Relaxed point defects in Nb2N (P-31m)

Each is one defect in a periodic cell, named by the atoms that it adds and removes. Nearby atoms may have rearranged, and its site needn't be the most stable one. Unless it was free, the lattice is the bulk crystal's, which may come from another functional.

Tc in place of one Nb atom (N24Nb47Tc), relaxed in r2SCAN:
72
Lattice="0 0 -9.9544 -5.303 -9.185 0 -5.303 9.185 0" pbc="T T T"
N -7.953 -4.592 -9.947
N -10.582 0 -9.937
N -5.329 0 -9.941
N -7.953 4.592 -9.947
Nb -6.166 -7.686 -8.701
Nb -6.185 -4.603 -8.72
Nb -3.538 -3.06 -8.721
Nb -8.827 -3.018 -8.742
Nb -6.213 -1.528 -8.711
Tc -8.917 0 -8.685
Nb -3.545 0 -8.724
Nb -6.213 1.528 -8.711
Nb -8.827 3.018 -8.742
Nb -3.538 3.06 -8.721
Nb -6.185 4.603 -8.72
Nb -6.166 7.686 -8.701
N -5.288 -6.131 -7.472
N -5.305 -3.06 -7.477
N -7.98 -1.523 -7.475
N -2.653 -1.527 -7.475
N -7.98 1.523 -7.475
N -2.653 1.527 -7.475
N -5.305 3.06 -7.477
N -5.288 6.131 -7.472
Nb -7.068 -6.124 -6.218
Nb -4.415 -4.596 -6.215
Nb -7.06 -3.074 -6.208
Nb -9.72 -1.521 -6.223
Nb -4.425 -1.532 -6.219
Nb -7.067 0 -6.229
Nb -1.78 0 -6.209
Nb -9.72 1.521 -6.223
Nb -4.425 1.532 -6.219
Nb -7.06 3.074 -6.208
Nb -4.415 4.596 -6.215
Nb -7.068 6.124 -6.218
N -7.95 -4.596 -4.973
N -5.307 0 -4.981
N -0.007 0 -4.978
N -7.95 4.596 -4.973
Nb -6.18 -7.658 -3.737
Nb -6.184 -4.6 -3.74
Nb -8.834 -3.06 -3.734
Nb -3.533 -3.058 -3.74
Nb -6.185 -1.535 -3.748
Nb -8.833 0 -3.749
Nb -3.535 0 -3.74
Nb -6.185 1.535 -3.748
Nb -8.834 3.06 -3.734
Nb -3.533 3.058 -3.74
Nb -6.184 4.6 -3.74
Nb -6.18 7.658 -3.737
N -5.296 -6.134 -2.481
N -5.298 -3.064 -2.494
N -7.953 -1.532 -2.493
N -2.651 -1.526 -2.486
N -7.953 1.532 -2.493
N -2.651 1.526 -2.486
N -5.298 3.064 -2.494
N -5.296 6.134 -2.481
Nb -7.08 0 -1.25
Nb -7.064 -6.13 -1.235
Nb -4.414 -4.589 -1.235
Nb -7.065 -3.076 -1.245
Nb -9.699 -1.524 -1.212
Nb -4.431 -1.531 -1.233
Nb -1.79 0 -1.226
Nb -9.699 1.524 -1.212
Nb -4.431 1.531 -1.233
Nb -7.065 3.076 -1.245
Nb -4.414 4.589 -1.235
Nb -7.064 6.13 -1.235
